Relaxed structures: amorphous SiO2/HfO2 with an oxide layer of 75% Cs and 25% Ca

Each slab has the added oxide between SiO2 below and HfO2 above. Learned potentials melted, quenched and relaxed it. DFT then relaxed only its middle, for up to 12 steps.

A slab (Ca2Cs6Hf24O101Si24), relaxed in r2SCAN:
157
Lattice="10.5 0 0 0 10.5 0 0 0 31" pbc="T T F"
O 2.177 1.953 5.454
O 4.917 3.121 5.716
O 10.025 1.533 5.872
O 7.594 2.522 5.969
O 1.139 9.95 5.974
O 7.888 10.375 6.101
Si 1.027 1.058 6.233
Si 3.613 2.255 6.227
O 4.228 0.771 6.401
Si 8.544 1.323 6.517
O 7.317 7.693 6.498
Si 6.32 3.353 6.553
O 6.665 4.953 6.561
O 0.892 7.412 6.713
O 9.104 5.886 6.834
O 3.289 8.769 6.852
Si 1.653 8.799 7.021
O 0.946 4.78 7.055
Si 7.544 6.204 7.141
Si 7.343 9.203 7.101
Si 0.102 6.146 7.363
Si 4.272 9.977 7.371
O 3.107 3.1 7.527
O 5.803 9.532 7.493
O 1.308 1.248 7.838
O 6.145 2.661 8.032
Si 2.081 4.221 8.063
O 8.712 1.345 8.162
O 3.034 5.487 8.418
O 8.376 9.32 8.382
O 1.35 9.315 8.563
O 7.179 6.339 8.72
O 3.615 0.023 8.756
Si 2.012 0.276 8.949
O 10.498 6.438 8.943
Si 8.544 0.18 9.286
Si 6.374 2.105 9.546
O 1.479 3.741 9.463
O 7.011 0.601 9.787
Si 3.539 5.78 9.946
O 4.868 6.733 9.911
O 1.656 1.199 10.229
Si 6.507 6.657 10.191
O 4.933 2.127 10.284
O 7.36 3.077 10.345
O 9.683 0.053 10.372
O 9.81 2.881 10.36
Si 0.659 6.688 10.423
Si 0.896 2.677 10.498
O 2.305 6.681 10.504
O 7.117 8.025 10.846
O 3.758 4.434 10.871
O 0.158 8.03 11.213
O 6.582 5.551 11.348
Si 8.57 2.903 11.411
Cs 4.39 9.447 11.399
Si 4.353 3.024 11.52
O 0.081 5.702 11.598
Si 9.667 0.217 12.013
O 1.143 2.986 12.066
O 8.744 1.54 12.267
O 3.356 1.952 12.278
O 5.547 3.456 12.52
Si 7.629 8.3 12.463
O 0.685 0.483 12.586
O 8.218 3.98 12.56
Si 10.238 7.073 12.57
O 8.767 9.526 12.59
Si 6.707 4.657 12.707
O 8.616 7.044 12.808
Si 1.79 1.768 12.966
O 6.362 8.571 13.341
O 0.604 7.264 13.851
O 6.532 5.2 14.172
Cs 3.535 6.687 14.327
O 1.905 1.851 14.511
Cs 0.227 4.394 14.681
Cs 4.591 0.254 14.767
Ca 7.169 3.495 15.65
Cs 0.198 10.105 15.76
O 9.095 2.538 16.087
O 3.117 8.758 16.206
O 5.909 1.906 16.336
Cs 7.207 7.312 16.603
O 0.396 4.226 17.579
O 7.558 4.163 17.834
Hf 9.339 2.814 17.944
Hf 3.357 8.903 18.043
Ca 2.161 2.722 18.137
O 4.282 3.524 18.136
O 3.931 0.625 18.223
Hf 5.605 1.978 18.198
O 0.318 1.431 18.383
O 7.672 1.565 18.554
O 5.161 8.375 18.643
O 9.569 7.051 18.947
O 2.224 7.339 18.887
Hf 0.458 5.525 19.117
O 5.79 5.905 19.338
O 2.223 4.572 19.589
O 2.143 9.85 19.557
O 9.323 9.861 19.61
O 9.436 4.325 19.751
Hf 4.194 4.66 19.799
Hf 7.427 4.687 19.759
O 5.729 0.693 19.969
Hf 0.45 0.506 20.194
Hf 7.724 0.482 20.242
O 5.887 3.346 20.176
Hf 3.812 0.409 20.346
O 2.327 1.864 20.415
Hf 5.672 7.706 20.496
O 9.312 1.776 20.626
Hf 9.251 8.011 20.649
O 7.306 8.936 20.717
Hf 2.143 8.004 20.808
O 3.956 6.413 21.024
O 7.635 6.395 20.995
O 0.596 6.458 21.03
O 4.03 9.001 21.036
O 0.475 9.065 21.238
O 4.029 3.906 21.813
O 7.606 3.896 21.889
O 0.567 3.837 22.003
O 0.638 1.301 22.194
O 4.161 1.403 22.165
O 7.363 1.353 22.152
Hf 2.259 2.836 22.336
Hf 5.824 2.899 22.387
Hf 9.362 2.868 22.368
O 2.289 7.324 22.779
O 5.791 7.323 22.773
O 9.303 7.319 22.777
Hf 0.561 5.786 22.977
Hf 4.061 5.789 22.976
Hf 7.565 5.787 22.975
O 5.799 9.895 23.444
O 2.309 4.8 23.474
O 5.811 4.803 23.473
O 9.309 4.796 23.483
O 2.294 9.894 23.455
O 9.294 9.89 23.458
Hf 0.539 0.492 24.003
Hf 4.041 0.495 23.992
Hf 7.542 0.494 24.004
O 2.299 1.83 24.158
O 5.798 1.83 24.16
O 9.3 1.826 24.176
Hf 2.296 8.226 24.584
Hf 5.797 8.231 24.579
Hf 9.3 8.222 24.585
O 0.551 6.971 24.722
O 4.05 6.975 24.716
O 7.55 6.977 24.713
O 0.546 9.412 25.304
O 4.052 9.417 25.296
O 7.54 9.415 25.304

A slab (Ca2Cs6Hf24O101Si24), relaxed in r2SCAN:
157
Lattice="10.5 0 0 0 10.5 0 0 0 30" pbc="T T F"
O 7.251 0.693 5.276
O 0.292 7.362 5.307
O 4.544 0.043 5.36
O 1.915 9.595 5.432
O 9.718 9.804 5.392
O 3.735 7.748 5.501
O 5.562 2.706 5.75
O 0.119 4.393 5.724
Si 5.759 1.071 5.913
Si 0.486 8.895 5.876
Si 3.477 9.357 5.882
Si 8.717 0.44 6.008
O 9.642 1.796 6.006
O 4.323 5.068 6.006
Si 0.344 5.976 6.203
Si 3.5 6.407 6.463
Si 5.507 4.121 6.622
Si 10.071 3.192 6.719
O 1.92 6.02 6.681
O 6.832 5.11 6.753
O 9.479 6.137 7.133
O 5.866 0.78 7.509
O 8.721 3.647 7.484
O 0.529 8.757 7.511
O 3.595 9.379 7.51
O 8.28 10.356 7.479
Si 8.234 5.179 7.62
O 0.654 3.058 7.935
O 4.152 6.838 7.89
O 6.113 8.684 7.896
O 5.189 3.599 8.13
Si 6.819 10.139 8.163
Si 4.563 8.34 8.314
O 0.574 0.648 8.507
Si 0.458 9.596 8.883
O 7.494 5.154 9.076
Si 0.59 2.104 9.232
Si 6.085 4.303 9.402
O 6.972 10.293 9.735
O 9.717 9.032 9.759
O 4.343 8.521 9.872
O 1.735 9.325 9.878
O 9.789 2.466 10.139
O 5.134 5.431 10.068
O 1.882 2.384 10.18
Cs 1.906 5.701 10.201
O 6.419 3.169 10.508
Si 6.983 10.147 11.343
O 9.314 4.823 11.394
Si 9.461 8.652 11.36
O 8.742 7.242 11.48
Si 4.482 8.506 11.476
Si 1.691 9.559 11.496
Si 9.594 3.255 11.584
Si 5.225 5.658 11.695
Si 1.79 2.094 11.814
O 8.482 9.845 11.849
O 1.297 0.556 11.917
O 6.402 0.984 11.939
O 5.927 9.05 11.861
Si 6.714 2.545 12.001
O 4.43 7.02 12.031
O 0.461 8.634 12.038
O 6.776 5.609 12.098
O 3.153 9.214 12.085
O 4.121 4.628 12.231
O 8.304 2.651 12.339
O 0.536 3.013 12.345
Si 8.402 5.883 12.355
O 3.187 2.304 12.523
O 5.758 3.021 13.184
Si 4.162 3.406 13.329
O 8.813 5.753 13.838
Cs 1.811 6.127 14.28
O 3.663 3.771 14.737
O 8.404 8.473 14.737
Cs 8.586 0.642 15.032
Cs 5.373 8.877 15.702
Hf 8.511 6.879 15.764
Cs 1.429 9.333 15.932
Cs 0.88 3.296 16.262
O 6.775 6.112 16.337
O 10.34 6.338 16.323
O 3.191 7.094 16.266
O 6.534 1.469 16.504
Ca 4.97 3.107 16.591
O 3.194 1.731 16.818
O 8.456 7.517 17.882
Hf 3.218 6.625 18.126
O 4.814 4.96 18.162
O 1.589 5.197 18.247
O 5.119 7.53 18.237
O 1.384 7.779 18.19
O 8.329 10.139 18.154
O 8.584 5.05 18.283
O 4.925 10.184 18.305
O 1.558 0.028 18.422
Hf 6.704 0.882 18.37
Hf 6.717 6.25 18.38
Hf 10.291 6.465 18.407
Hf 3.366 1.04 18.626
Ca 10.009 1.007 18.691
O 5.222 2.26 18.843
O 7.999 2.19 19.152
O 0.001 3.01 19.179
O 2.946 2.699 19.726
Hf 8.673 3.866 19.835
Hf 8.431 8.923 19.809
Hf 1.459 9.047 19.841
Hf 4.786 3.902 19.877
Hf 1.507 4.069 19.918
O 10.14 7.838 19.925
O 3.212 7.873 19.852
Hf 5.017 8.854 19.866
O 6.839 7.667 19.988
O 6.687 4.833 20.149
O 6.703 10.271 20.31
O 3.261 5.183 20.375
O 10.275 5.237 20.351
O 3.276 10.321 20.39
O 10.177 10.281 20.404
O 1.481 3.915 21.999
O 4.981 3.913 21.997
O 8.478 3.916 22
O 1.482 9.166 21.996
O 4.979 9.162 21.998
O 8.478 9.165 21.995
O 1.481 1.192 22.192
O 4.98 1.189 22.192
O 8.479 1.192 22.191
O 1.479 6.441 22.19
O 4.98 6.438 22.192
O 8.479 6.44 22.191
Hf 3.229 0.075 22.483
Hf 6.729 0.075 22.482
Hf 10.23 0.078 22.479
Hf 3.228 5.324 22.48
Hf 6.729 5.324 22.483
Hf 10.229 5.326 22.483
Hf 1.481 2.661 23.583
Hf 4.981 2.66 23.581
Hf 8.48 2.66 23.582
Hf 1.481 7.911 23.579
Hf 4.98 7.908 23.581
Hf 8.48 7.911 23.579
O 10.229 9.204 23.948
O 3.23 1.511 24.009
O 6.73 1.511 24.008
O 10.23 1.512 24.007
O 3.23 3.952 23.954
O 6.727 3.951 23.955
O 10.229 3.954 23.956
O 3.229 6.76 24.005
O 6.73 6.761 24.008
O 10.23 6.763 24.007
O 3.229 9.201 23.955
O 6.73 9.202 23.954

A slab (Ca2Cs6Hf24O101Si24), relaxed in r2SCAN:
157
Lattice="10.5 0 0 0 10.5 0 0 0 30" pbc="T T F"
O 6.674 5.241 5.245
O 9.338 4.465 5.385
O 5.724 2.921 5.489
O 8.583 6.984 5.474
O 5.652 0.36 5.618
O 3.814 4.537 5.7
O 0.122 8.522 5.716
O 7.84 9.416 5.713
O 0.932 2.723 5.761
Si 5.435 4.437 5.944
Si 8.158 5.497 5.874
O 5.369 8.294 5.865
O 1.144 0.239 5.959
O 3.397 1.702 6.052
O 3.029 6.829 6.081
Si 9.041 8.372 6.13
Si 5.002 1.686 6.235
Si 0.051 3.935 6.339
Si 6.322 9.556 6.279
Si 1.845 1.586 6.462
O 1.177 5.092 6.561
O 2.973 9.179 6.606
Si 1.333 9.261 6.563
Si 2.759 5.348 6.662
Si 4.019 7.942 6.697
O 5.596 4.886 7.506
O 8.157 5.403 7.502
O 9.838 3.473 7.734
O 5.412 1.902 7.78
O 8.956 8.503 7.752
O 6.14 9.698 7.896
O 1.737 1.59 8.081
O 4.577 7.365 8.133
O 0.969 8.95 8.12
O 3.217 5.222 8.245
Si 8.679 4.283 8.552
Si 4.744 5.787 8.559
O 9.903 0.354 8.814
Si 5.599 0.497 8.802
Si 9.995 9.21 8.765
O 7.448 3.324 9.01
Si 0.702 1.258 9.27
O 4.374 10.218 9.598
O 5.46 5.801 9.948
O 6.586 1.089 9.976
O 0.094 2.522 10.006
O 9.335 4.766 9.99
O 10.108 8.643 10.273
O 1.665 0.615 10.383
Si 6.955 2.647 10.404
O 2.338 8.459 10.557
Si 3.764 9.229 10.773
Si 9.759 3.485 10.939
O 5.681 3.273 11.159
O 4.82 8.087 11.268
Si 0.871 8.405 11.339
O 8.32 2.763 11.373
Si 5.632 6.613 11.354
O 7.134 6.917 11.696
O 3.05 3.714 11.827
Si 1.926 0.42 11.966
O 3.451 10.282 12.035
O 0.23 3.878 12.166
O 0.57 7.129 12.191
Si 4.633 3.901 12.337
O 4.879 5.549 12.34
O 0.897 9.725 12.377
Ca 9.025 6.583 12.749
O 1.669 1.738 12.846
Si 1.746 3.401 12.771
Cs 6.874 9.634 12.931
O 4.934 3.256 13.732
Cs 2.97 6.935 14.145
O 1.892 4.115 14.169
Cs 7.644 4.021 14.277
O 8.077 7.375 14.524
O 5.542 6.739 15.357
Cs 4.494 1.033 15.588
O 9.894 3.473 15.563
Cs 9.491 0.728 15.677
Si 7.029 7.214 15.757
Hf 1.118 3.927 16.071
O 2.038 2.239 16.483
Ca 5.416 4.693 16.664
O 1.795 5.8 16.661
O 7.468 5.908 16.71
O 7.097 8.607 16.666
O 6.634 2.677 16.806
Cs 1.715 8.961 17.08
O 0.392 0.76 18.142
O 3.74 4.044 18.246
O 3.401 0.592 18.31
O 3.563 7.236 18.343
O 1.073 3.874 18.372
O 9.038 7.52 18.436
O 8.202 0.461 18.475
Hf 1.928 1.954 18.494
O 8.881 3.949 18.453
Hf 2.399 5.588 18.532
Hf 7.42 2.443 18.558
Hf 7.492 8.998 18.608
Hf 7.866 5.763 18.671
O 6.353 4.41 18.994
O 6.516 7.157 19.302
O 5.691 9.5 19.295
O 5.82 1.984 19.715
O 0.864 5.974 19.816
Hf 4.45 0.431 19.941
Hf 9.92 0.471 19.888
Hf 4.637 7.636 19.917
O 0.614 9.268 19.896
Hf 4.715 3.779 19.986
Hf 10.188 3.891 19.993
Hf 10.173 7.604 20.107
O 0.691 2.129 20.229
O 3.354 2.259 20.406
O 8.686 2.292 20.425
O 3.745 5.663 20.407
O 8.592 9.192 20.45
O 8.836 5.695 20.489
O 3.483 9.196 20.53
O 4.635 0.459 22.109
O 9.886 0.468 22.114
O 4.629 3.962 22.104
O 9.88 3.977 22.11
O 4.636 7.458 22.112
O 9.888 7.482 22.121
O 2.105 0.466 22.306
O 7.355 0.467 22.309
O 2.099 3.966 22.297
O 7.352 3.972 22.304
O 2.106 7.468 22.309
O 7.358 7.471 22.316
Hf 3.216 2.216 22.586
Hf 8.465 2.221 22.59
Hf 3.22 5.715 22.587
Hf 8.47 5.721 22.6
Hf 3.221 9.216 22.593
Hf 8.474 9.221 22.605
Hf 0.632 0.469 23.698
Hf 5.881 0.464 23.697
Hf 0.632 3.969 23.694
Hf 5.877 3.965 23.692
Hf 0.637 7.471 23.704
Hf 5.883 7.463 23.7
O 1.775 2.22 24.116
O 4.58 2.216 24.063
O 7.022 2.217 24.116
O 9.831 2.228 24.064
O 1.781 5.715 24.115
O 4.584 5.708 24.066
O 7.027 5.714 24.125
O 9.839 5.725 24.074
O 1.781 9.221 24.121
O 4.586 9.212 24.07
O 7.027 9.217 24.127
O 9.837 9.229 24.085

A slab (Ca2Cs6Hf24O101Si24), relaxed in r2SCAN:
157
Lattice="10.5 0 0 0 10.5 0 0 0 30" pbc="T T F"
O 9.456 5.36 5.242
O 4.896 7.964 5.238
O 6.75 5.894 5.264
O 4.37 0.25 5.539
O 0.571 7.324 5.538
O 1.628 4.806 5.625
O 2.514 9.02 5.64
O 4.18 5.397 5.696
Si 5.356 6.507 5.857
O 6.089 2.103 6.005
O 3.513 2.834 5.983
Si 0.357 5.767 5.978
Si 4.083 9.208 5.962
O 0.042 10.028 5.992
Si 8.049 5.33 6.069
Si 1.043 8.726 6.199
Si 3.06 4.377 6.297
Si 4.574 1.642 6.356
O 7.927 3.803 6.577
O 8.487 1.21 6.774
Si 7.349 2.369 6.986
Si 9.803 0.37 7.196
O 8.207 6.273 7.389
O 5.62 6.753 7.44
O 4.476 9.098 7.543
O 0.142 5.611 7.598
O 1.114 8.47 7.791
O 0.369 1.413 7.901
O 2.906 4.525 7.92
O 4.504 1.344 7.961
O 9.441 9.755 8.325
Si 4.758 7.742 8.377
O 6.78 2.412 8.522
Si 9.351 6.058 8.503
O 3.315 7.041 8.543
Si 0.017 8.71 8.949
Si 2.85 5.614 9.099
Si 5.486 1.689 9.201
O 9.636 7.412 9.342
Si 0.876 1.89 9.422
O 0.143 3.323 9.648
O 8.783 5.034 9.627
O 2.432 2.041 9.875
O 1.452 5.859 9.92
O 5.28 7.895 9.906
O 5.949 0.34 10.021
O 3.906 5.176 10.222
O 0.975 9.094 10.157
O 4.758 2.614 10.264
O 0.176 0.941 10.549
Si 9.529 3.968 10.603
Si 3.466 2.209 11.321
O 8.529 2.985 11.363
Si 4.678 7.973 11.428
Si 1.061 5.913 11.492
O 3.105 8.375 11.519
Si 5.776 0.269 11.649
Si 1.52 8.72 11.609
O 10.305 4.915 11.741
Si 3.837 5.147 11.831
O 4.322 0.921 12.023
O 0.648 7.396 12.029
Si 0.666 0.953 12.102
O 5.612 9.145 12.099
O 4.826 6.482 12.185
O 7.136 0.865 12.334
O 1.969 1.91 12.28
O 3.899 3.605 12.293
O 2.355 5.57 12.373
Cs 8.066 7.109 12.422
O 1.14 9.941 12.582
Si 8.288 2.043 12.735
O 9.815 1.321 12.94
O 7.893 2.865 14
Cs 1.131 3.635 14.493
Cs 5.69 3.726 15.899
O 3.285 5.388 15.952
Cs 5.163 7.644 16.137
Cs 1.196 10.419 16.616
Cs 7.788 0.213 16.795
O 0.548 4.229 17.107
O 7.745 7.649 17.155
Ca 9.32 5.991 17.276
O 0.762 7.205 17.251
Hf 2.011 5.592 17.366
O 9.679 9.488 18.738
O 2.099 1.611 18.814
O 6.171 4.224 18.844
O 5.757 9.389 18.818
O 6.193 1.588 18.878
O 9.383 1.746 18.908
O 2.402 4.242 18.868
O 9.191 4.293 18.929
O 2.464 9.331 18.911
O 2.661 6.779 18.984
O 5.766 6.912 19.048
Hf 0.609 3.059 19.138
Hf 7.531 8.069 19.136
Ca 4.22 2.909 19.163
O 9.388 6.964 19.206
Hf 0.661 8.17 19.285
Hf 7.66 2.989 19.489
Hf 4.162 8.242 19.52
Hf 9.485 0.29 20.422
O 7.708 9.684 20.438
Hf 5.924 0.316 20.454
Hf 2.39 0.382 20.471
Hf 5.91 5.482 20.524
O 0.637 4.404 20.65
Hf 2.502 5.467 20.602
Hf 9.361 5.526 20.614
O 0.697 9.663 20.745
O 4.205 4.437 20.77
O 4.151 1.596 20.917
O 0.636 1.724 20.915
O 0.748 6.928 20.94
O 7.593 6.904 20.928
O 4.166 9.661 20.856
O 7.68 1.638 21.015
O 7.647 4.355 20.977
O 4.134 6.935 21.056
O 2.41 0.518 22.648
O 5.92 0.518 22.649
O 2.41 5.768 22.648
O 9.411 0.516 22.652
O 5.917 5.769 22.65
O 9.411 5.765 22.652
O 2.41 3.042 22.841
O 5.912 3.043 22.843
O 9.409 3.041 22.848
O 2.412 8.293 22.84
O 5.914 8.293 22.844
O 9.412 8.292 22.846
Hf 0.66 1.926 23.135
Hf 4.162 1.929 23.132
Hf 7.661 1.926 23.137
Hf 0.661 7.177 23.134
Hf 4.163 7.179 23.132
Hf 7.663 7.176 23.136
Hf 2.411 4.513 24.23
Hf 5.912 4.512 24.232
Hf 9.411 4.512 24.235
Hf 2.414 9.763 24.23
Hf 5.915 9.763 24.233
Hf 9.414 9.762 24.235
O 0.662 0.555 24.607
O 4.163 0.555 24.6
O 7.662 0.553 24.611
O 0.66 5.805 24.606
O 4.161 5.805 24.602
O 7.661 5.803 24.609
O 0.662 3.364 24.659
O 4.16 3.365 24.656
O 7.659 3.362 24.662
O 0.665 8.614 24.658
O 4.163 8.615 24.657
O 7.663 8.611 24.661

A slab (Ca2Cs6Hf24O101Si24), relaxed in r2SCAN:
157
Lattice="10.5 0 0 0 10.5 0 0 0 30" pbc="T T F"
O 3.771 7.743 5.263
O 9.585 5.311 5.366
O 9.933 0.17 5.541
O 9.465 2.635 5.489
O 1.26 6.575 5.54
O 5.697 9.625 5.543
O 1.648 9.165 5.641
O 7.476 1.032 5.904
O 9.752 8.157 5.919
O 6.062 6.858 6.034
Si 2.315 7.725 5.959
Si 5.131 8.196 6.05
Si 10.224 6.617 6.104
O 4.958 1.707 6.24
Si 9.016 1.282 6.257
Si 9.757 3.975 6.294
Si 0.182 9.459 6.257
Si 6.038 0.501 6.366
O 5.662 4.224 6.608
O 0.708 3.971 7.011
Si 4.71 3.021 7.178
O 3.136 3.356 7.206
Si 5.891 5.716 7.208
O 8.655 4.036 7.483
O 2.402 7.455 7.569
O 4.741 8.423 7.62
O 9.818 6.382 7.676
O 0.458 9.829 7.832
O 6.136 0.165 7.926
O 9.345 1.273 7.878
Si 1.774 3.389 8.077
O 4.539 5.926 8.1
O 7.151 5.95 8.197
Si 8.667 5.42 8.317
Si 3.788 7.325 8.376
O 1.317 1.88 8.507
Si 0.189 0.711 8.666
O 5.104 2.772 8.722
O 1.707 4.531 9.22
Si 5.48 10.436 9.429
O 3.86 10.151 9.606
O 9.488 4.999 9.766
O 3.47 7.605 9.917
O 6.249 9.144 10.045
O 10.451 0.279 10.167
Si 4.883 2.707 10.315
Si 0.529 4.681 10.329
O 5.653 1.236 10.486
Si 3.313 9.035 10.697
O 3.333 2.654 10.773
O 9.933 8.071 10.801
O 5.62 3.973 11.028
O 0.643 3.205 11.083
Si 0.113 9.434 11.143
Cs 8.312 2.143 11.228
O 1.815 9.29 11.251
O 0.996 5.763 11.445
O 6.039 6.797 11.429
Si 6.019 8.439 11.518
Si 2.064 2.695 11.847
O 4.454 8.924 11.897
Si 6.158 5.236 12.02
O 7.65 4.928 12.406
Ca 9.275 6.521 12.397
O 7.163 9.073 12.444
O 9.863 10.077 12.468
O 1.978 1.419 12.746
O 2.357 3.994 12.834
Si 1.57 5.419 12.992
O 5.096 5.153 13.282
Si 8.542 9.481 13.357
O 2.784 6.446 13.459
O 0.289 5.476 13.897
O 9.052 8.083 13.927
O 8.15 0.174 14.329
Si 4.169 6.069 14.253
Cs 2.127 9.342 14.254
Cs 10.077 2.364 14.413
Cs 4.239 2.451 14.426
O 4.967 7.369 14.817
O 3.899 5.322 15.697
Cs 6.154 10.376 16.225
O 2.083 3.595 16.546
Cs 9.623 7.807 16.507
O 9.075 4.071 16.776
Hf 5.008 6.86 16.793
O 3.799 8.434 17.171
O 5.8 4.766 17.285
Hf 0.471 4.014 17.527
O 6.713 7.721 17.465
Hf 3.683 4.114 17.7
Hf 7.5 3.901 17.889
O 7.426 1.839 17.982
O 4.256 2.242 17.952
O 0.455 5.933 18.098
O 3.829 6.108 18.436
O 0.12 2.352 18.571
O 8.006 5.85 18.922
Hf 3.401 8.584 19.067
O 1.979 4.175 19.193
Hf 7.168 7.772 19.355
O 3.909 10.389 19.414
O 1.419 8.228 19.474
O 8.14 9.582 19.548
O 5.2 7.844 19.702
Hf 8.01 1.249 19.765
O 7.939 3.398 19.837
O 4.668 3.942 19.818
Hf 4.442 1.772 19.877
Hf 1.013 6.189 19.921
Hf 0.915 2.742 20.341
Hf 4.628 5.808 20.348
O 10.352 4.476 20.612
O 6.284 1.361 20.739
Hf 8.426 5.08 20.715
Ca 10.351 9.278 20.739
O 2.677 1.838 20.849
O 9.851 1.325 20.866
O 6.573 6.257 20.945
O 2.853 6.515 20.91
O 9.743 6.907 20.851
O 1.082 2.976 22.559
O 4.588 2.975 22.553
O 8.086 2.976 22.556
O 1.087 8.227 22.57
O 4.589 8.228 22.57
O 8.09 8.23 22.571
O 1.086 0.449 22.757
O 4.587 0.448 22.756
O 8.086 0.449 22.764
O 1.088 5.701 22.757
O 4.588 5.701 22.753
O 8.087 5.703 22.758
Hf 2.837 1.565 23.04
Hf 6.336 1.564 23.041
Hf 9.836 1.567 23.045
Hf 6.337 6.819 23.05
Hf 2.838 6.818 23.05
Hf 9.838 6.819 23.052
Hf 1.086 4.229 24.144
Hf 4.587 4.228 24.138
Hf 8.085 4.228 24.142
Hf 1.086 9.483 24.152
Hf 4.586 9.482 24.153
Hf 8.087 9.481 24.156
O 2.838 2.937 24.509
O 6.335 2.934 24.51
O 9.833 2.936 24.517
O 2.837 8.189 24.524
O 6.338 8.186 24.526
O 9.839 8.188 24.527
O 2.836 0.132 24.574
O 6.333 0.13 24.577
O 9.838 0.131 24.578
O 2.838 5.377 24.571
O 6.334 5.375 24.571
O 9.836 5.376 24.571

A slab (Ca2Cs6Hf24O101Si24), relaxed in r2SCAN:
157
Lattice="10.5 0 0 0 10.5 0 0 0 30" pbc="T T F"
O 0.125 0.099 5.255
O 0.422 7.996 5.313
O 2.744 9.601 5.462
O 8.546 9.056 5.559
O 8.246 1.367 5.679
Si 1.164 9.407 5.721
O 8.871 6.288 5.822
O 7.656 3.997 5.864
Si 9.131 0.048 5.962
Si 9.46 7.758 6.043
O 4.395 0.877 6.412
O 6.388 6.367 6.399
O 4.925 8.612 6.477
Si 7.702 5.45 6.598
Si 3.871 9.848 6.647
Si 7.792 2.586 6.669
O 3.899 6.18 7.119
O 3.931 3.467 7.223
Si 5.206 7.167 7.16
O 6.352 2.299 7.323
O 1.158 9.436 7.332
Si 4.771 2.083 7.455
O 9.299 10.493 7.591
O 9.624 7.905 7.678
O 8.867 2.793 7.88
Si 3.706 4.853 8.055
Si 10.282 9.322 8.139
O 7.91 5.144 8.204
O 3.472 9.816 8.235
O 5.641 7.363 8.725
O 2.251 5.004 8.754
O 4.45 1.598 8.968
Si 8.786 3.986 8.991
O 10.378 4.115 8.984
Si 3.215 0.519 9.29
O 1.915 1.566 9.314
O 4.879 5.021 9.282
Si 1.033 4.845 9.746
O 0.242 9.379 9.693
Si 5.733 6.331 9.955
O 8.132 3.728 10.437
O 0.33 6.072 10.421
O 7.274 6.677 10.492
O 2.805 10.026 10.532
Si 1.587 2.251 10.752
O 1.706 3.862 10.861
Si 1.386 9.3 10.863
O 4.858 6.605 11.317
O 7.383 1.43 11.355
O 0.152 1.854 11.388
O 1.634 7.84 11.444
O 7.758 9.255 11.477
O 2.823 1.845 11.716
Si 7.287 3.061 11.75
Si 7.893 7.627 11.694
O 5.753 3.573 11.8
Si 0.465 6.751 11.891
Ca 3.78 4.434 12.074
O 9.444 7.368 12.065
O 0.737 9.97 12.182
Si 7.634 0.167 12.305
Si 0.091 0.847 12.665
Si 5.317 6.996 12.89
O 6.941 7.229 12.96
O 9.082 0.477 13.13
O 1.015 5.962 13.121
O 4.633 8.442 13.214
Si 2.885 1.626 13.335
O 7.848 3.285 13.252
O 6.416 0.022 13.374
O 3.736 0.288 13.661
O 1.234 1.388 13.758
O 4.851 5.741 13.762
O 3.519 2.966 13.927
Si 5.059 9.824 14.031
Ca 5.81 3.703 14.402
Cs 1.535 8.56 14.796
Cs 0.171 4.244 15.174
O 5.254 9.599 15.554
Cs 7.962 1.032 16.038
Cs 3.656 6.292 16.442
Cs 3.397 1.333 16.452
Cs 8.382 7.17 16.477
O 5.897 3.185 16.687
O 0.686 6.603 16.808
O 9.989 1.395 18.645
O 9.966 4.668 18.609
O 9.927 8.581 18.566
O 4.766 1.235 18.695
O 7.219 1.268 18.707
Hf 5.939 3.202 18.692
O 1.989 4.768 18.705
O 7.23 5.026 18.701
O 4.739 5.057 18.668
Hf 0.715 6.6 18.739
O 4.733 8.307 18.73
O 1.955 8.469 18.707
O 1.962 1.371 18.817
O 7.209 8.34 18.764
Hf 0.663 3.108 19.206
Hf 0.65 10.136 19.182
Hf 5.892 10.075 19.173
Hf 5.922 6.643 19.287
Hf 8.544 1.404 20.227
O 4.469 3.143 20.24
Hf 8.604 4.848 20.192
Hf 3.34 4.885 20.23
O 9.701 6.63 20.201
Hf 3.284 8.338 20.249
Hf 8.643 8.384 20.216
Hf 3.408 1.386 20.261
O 7.232 3.135 20.562
O 9.758 3.095 20.608
O 1.976 6.622 20.604
O 4.474 10.087 20.574
O 9.729 10.156 20.574
O 1.994 3.134 20.746
O 4.493 6.625 20.661
O 1.962 10.095 20.732
O 7.206 10.123 20.714
O 7.26 6.627 20.773
O 3.126 1.371 22.373
O 8.379 1.372 22.385
O 3.126 4.878 22.378
O 8.378 4.874 22.386
O 3.126 8.37 22.375
O 8.379 8.369 22.385
O 0.6 1.37 22.571
O 5.851 1.372 22.575
O 0.597 4.874 22.566
O 5.852 4.872 22.575
O 0.596 8.368 22.572
O 5.85 8.372 22.578
Hf 1.716 3.123 22.853
Hf 6.969 3.122 22.866
Hf 1.717 6.622 22.858
Hf 6.968 6.624 22.869
Hf 1.714 10.12 22.855
Hf 6.966 10.122 22.867
Hf 4.377 1.37 23.96
Hf 9.634 1.37 23.966
Hf 4.38 4.872 23.963
Hf 9.635 4.871 23.967
Hf 4.376 8.371 23.964
Hf 9.632 8.369 23.97
O 3.084 3.123 24.327
O 8.338 3.122 24.34
O 3.082 6.63 24.336
O 8.336 6.627 24.346
O 3.083 10.123 24.328
O 8.339 10.123 24.339
O 0.281 3.124 24.382
O 5.525 3.122 24.387
O 0.281 6.617 24.389
O 5.524 6.62 24.391
O 0.282 10.118 24.388
O 5.525 10.122 24.391
